Relaxed structures from a DFT study of an adlayer of atomic H on Al/Ru-terminated RuAl(110)

They can include metastable forms and reference structures, such as a clean host or a free molecule. Learned potentials proposed many of the starting structures, and made any amorphous part.

A slab (Al32H24Ru32), relaxed in rev-vdW-DF2 with the first 32 atoms held:
88
Lattice="10.3674 0 0 -3.4558 9.7744 0 0 0 20" pbc="T T F"
Ru 0.864 1.222 6
Al 3.456 1.222 6
Ru 6.048 1.222 6
Al 8.639 1.222 6
Al 0 3.665 6
Ru 2.592 3.665 6
Al 5.184 3.665 6
Ru 7.776 3.665 6
Ru -0.864 6.109 6
Al 1.728 6.109 6
Ru 4.32 6.109 6
Al 6.912 6.109 6
Al -1.728 8.553 6
Ru 0.864 8.553 6
Al 3.456 8.553 6
Ru 6.048 8.553 6
Al 0 0 8.116
Ru 2.592 0 8.116
Al 5.184 0 8.116
Ru 7.776 0 8.116
Ru -0.864 2.444 8.116
Al 1.728 2.444 8.116
Ru 4.32 2.444 8.116
Al 6.912 2.444 8.116
Al -1.728 4.887 8.116
Ru 0.864 4.887 8.116
Al 3.456 4.887 8.116
Ru 6.048 4.887 8.116
Ru -2.592 7.331 8.116
Al 0 7.331 8.116
Ru 2.592 7.331 8.116
Al 5.184 7.331 8.116
Ru 0.866 1.218 10.24
Ru 6.061 1.232 10.237
Al 3.492 1.337 10.208
Al -0.001 3.656 10.244
Ru 2.575 3.677 10.231
Ru 7.771 3.651 10.228
Ru -0.843 6.105 10.221
Al 1.729 6.102 10.243
Ru 4.324 6.118 10.229
Al 6.904 6.099 10.24
Al -1.815 8.48 10.194
Ru 0.892 8.523 10.22
Al 3.466 8.555 10.242
Ru 6.021 8.561 10.229
Al 8.647 1.223 10.252
Al 5.188 3.673 10.252
H -0.374 9.427 10.84
Al 5.192 0.023 12.223
Al 3.465 4.885 12.204
Al 8.622 4.9 12.198
Al 1.728 2.441 12.314
Al 6.913 2.448 12.327
Al 5.19 7.329 12.314
Al -3.398 9.722 12.29
Ru -2.581 7.337 12.418
Al -0.037 7.318 12.383
Ru -0.859 2.44 12.526
Ru 0.861 4.89 12.528
Ru 6.043 4.891 12.544
Ru 2.585 7.332 12.529
Ru -0.866 9.753 12.477
Ru 4.326 9.77 12.53
Ru 4.308 2.441 12.552
H 9.009 0.963 13.337
H -0.367 3.915 13.337
H 2.076 5.861 13.346
H 3.114 8.797 13.347
H 3.688 0.986 13.393
H 4.886 3.876 13.388
H 7.207 5.978 13.354
H -1.654 7.072 13.736
H 7.05 8.059 13.693
H 1.672 0.431 13.754
H 7.112 0.716 13.825
H 5.196 2.001 13.843
H 0.052 2.053 13.816
H 8.605 2.831 13.822
H 3.391 2.87 13.828
H 1.523 4.185 13.833
H 6.768 4.206 13.829
H 0.171 5.611 13.816
H 5.361 5.606 13.837
H 3.477 6.931 13.824
H 1.683 7.741 13.82
H -0.307 8.937 13.776
H 4.995 9.049 13.823

A slab (Al32H24Ru32), relaxed in rev-vdW-DF2 with the first 32 atoms held:
88
Lattice="10.3674 0 0 -3.4558 9.7744 0 0 0 20" pbc="T T F"
Ru 0.864 1.222 6
Al 3.456 1.222 6
Ru 6.048 1.222 6
Al 8.639 1.222 6
Al 0 3.665 6
Ru 2.592 3.665 6
Al 5.184 3.665 6
Ru 7.776 3.665 6
Ru -0.864 6.109 6
Al 1.728 6.109 6
Ru 4.32 6.109 6
Al 6.912 6.109 6
Al -1.728 8.553 6
Ru 0.864 8.553 6
Al 3.456 8.553 6
Ru 6.048 8.553 6
Al 0 0 8.116
Ru 2.592 0 8.116
Al 5.184 0 8.116
Ru 7.776 0 8.116
Ru -0.864 2.444 8.116
Al 1.728 2.444 8.116
Ru 4.32 2.444 8.116
Al 6.912 2.444 8.116
Al -1.728 4.887 8.116
Ru 0.864 4.887 8.116
Al 3.456 4.887 8.116
Ru 6.048 4.887 8.116
Ru -2.592 7.331 8.116
Al 0 7.331 8.116
Ru 2.592 7.331 8.116
Al 5.184 7.331 8.116
Ru 0.852 1.228 10.218
Al 3.456 1.227 10.229
Ru 6.05 1.225 10.222
Al 8.637 1.232 10.244
Al -0.01 3.662 10.235
Ru 2.578 3.654 10.22
Al 5.172 3.651 10.241
Ru -0.839 6.116 10.206
Al 1.739 6.107 10.236
Al 6.919 6.12 10.229
Ru 0.869 8.531 10.206
Al 3.462 8.544 10.236
Al -1.721 8.55 10.22
Ru 6.047 8.569 10.217
Ru 7.743 3.671 10.264
Ru 4.35 6.1 10.262
Al 5.158 -0.001 12.184
Al -1.715 4.929 12.178
Al 3.43 4.863 12.184
Al 1.721 2.432 12.301
Al 6.896 2.392 12.287
Al -0.024 7.356 12.338
Al 5.2 7.388 12.269
Al -3.389 9.738 12.279
Ru -2.574 7.346 12.407
Ru -0.866 9.761 12.393
Ru -0.854 2.44 12.524
Ru 4.302 2.441 12.548
Ru 0.856 4.894 12.523
Ru 2.573 7.335 12.525
Ru 4.32 9.772 12.517
Ru 6.045 4.9 12.705
H 3.683 0.96 13.34
H 9.005 0.963 13.325
H -0.379 3.924 13.329
H 2.077 5.863 13.343
H 3.096 8.811 13.329
H 4.78 3.857 13.416
H 7.313 6.01 13.386
H 7.004 3.948 13.629
H 5.118 5.88 13.631
H 1.679 0.422 13.681
H -1.605 7.127 13.704
H 7.071 8.085 13.681
H -0.319 8.968 13.708
H 7.11 0.714 13.817
H 0.116 2.034 13.767
H 5.19 1.967 13.826
H 3.368 2.807 13.83
H 1.521 4.184 13.823
H 0.173 5.612 13.812
H 1.617 7.764 13.771
H 4.997 9.036 13.801
H 8.698 2.79 13.881
H 3.388 6.976 13.879
H 6.076 4.899 14.307
